Relaxed structures from a DFT study of the reaction CH3* → CH3(g) (desorption of a radical) at a surface As atom on otherwise clean GaAs(001)-c(4×4)β

They can include metastable forms and reference structures, such as a clean host or a free molecule. Learned potentials proposed many of the starting structures, and made any amorphous part.

A slab (As38CGa24H15), relaxed in r2SCAN+rVV10 with the first 28 atoms held:
78
Lattice="11.2954 0 0 0 11.2954 0 0 0 25" pbc="T T F"
H 0.589 0.589 6
H 6.237 0.589 6
H 2.235 2.235 6
H 7.882 2.235 6
H 5.058 5.058 6
H 10.706 5.058 6
H 0.589 6.237 6
H 6.237 6.237 6
H 2.235 7.882 6
H 7.882 7.882 6
H 5.058 10.706 6
H 10.706 10.706 6
As 1.412 1.412 6.994
As 7.06 1.412 6.994
As 4.236 4.236 6.994
As 9.883 4.236 6.994
As 1.412 7.06 6.994
As 7.06 7.06 6.994
As 4.236 9.883 6.994
As 9.883 9.883 6.994
Ga 2.824 0 8.406
Ga 8.472 0 8.406
Ga 0 2.824 8.406
Ga 5.648 2.824 8.406
Ga 2.824 5.648 8.406
Ga 8.472 5.648 8.406
Ga 0 8.472 8.406
Ga 5.648 8.472 8.406
As 9.875 1.429 9.814
As 4.229 1.477 9.818
As 1.477 4.229 9.817
As 7.09 4.205 9.818
As 4.205 7.09 9.818
As 9.88 7.109 9.819
As 1.429 9.875 9.814
As 7.109 9.88 9.819
Ga 0.035 0.035 11.232
Ga 5.693 0.06 11.176
Ga 5.619 5.619 11.19
Ga 0.06 5.693 11.176
Ga 2.924 2.924 11.3
Ga 8.55 2.875 11.252
Ga 2.875 8.55 11.252
Ga 8.587 8.588 11.271
As 7.081 7.081 12.478
As 1.472 1.472 12.59
As 10.035 4.231 12.59
As 4.231 10.035 12.591
As 7.119 1.443 12.651
As 1.444 7.119 12.651
As 4.293 4.293 12.827
As 9.964 9.964 12.779
Ga 8.519 5.64 13.788
Ga 5.64 8.519 13.788
Ga 2.84 0.115 14.09
Ga 0.115 2.84 14.09
Ga 8.632 0.232 14.172
Ga 5.637 2.666 14.17
Ga 2.666 5.637 14.171
Ga 0.232 8.632 14.172
As 9.832 7.024 15.301
As 7.024 9.832 15.301
As 7.338 4.212 15.369
As 4.212 7.338 15.37
As 4.167 1.43 15.688
As 10.186 1.414 15.663
As 1.43 4.167 15.688
As 1.414 10.186 15.663
As 6.322 6.322 16.347
As 9.094 3.328 16.825
As 10.809 5.264 16.797
As 8.111 8.111 16.767
As 3.328 9.095 16.825
As 5.264 10.809 16.797
H 5.07 5.07 18.132
C 5.84 5.839 18.185
H 6.722 5.455 18.693
H 5.459 6.722 18.695
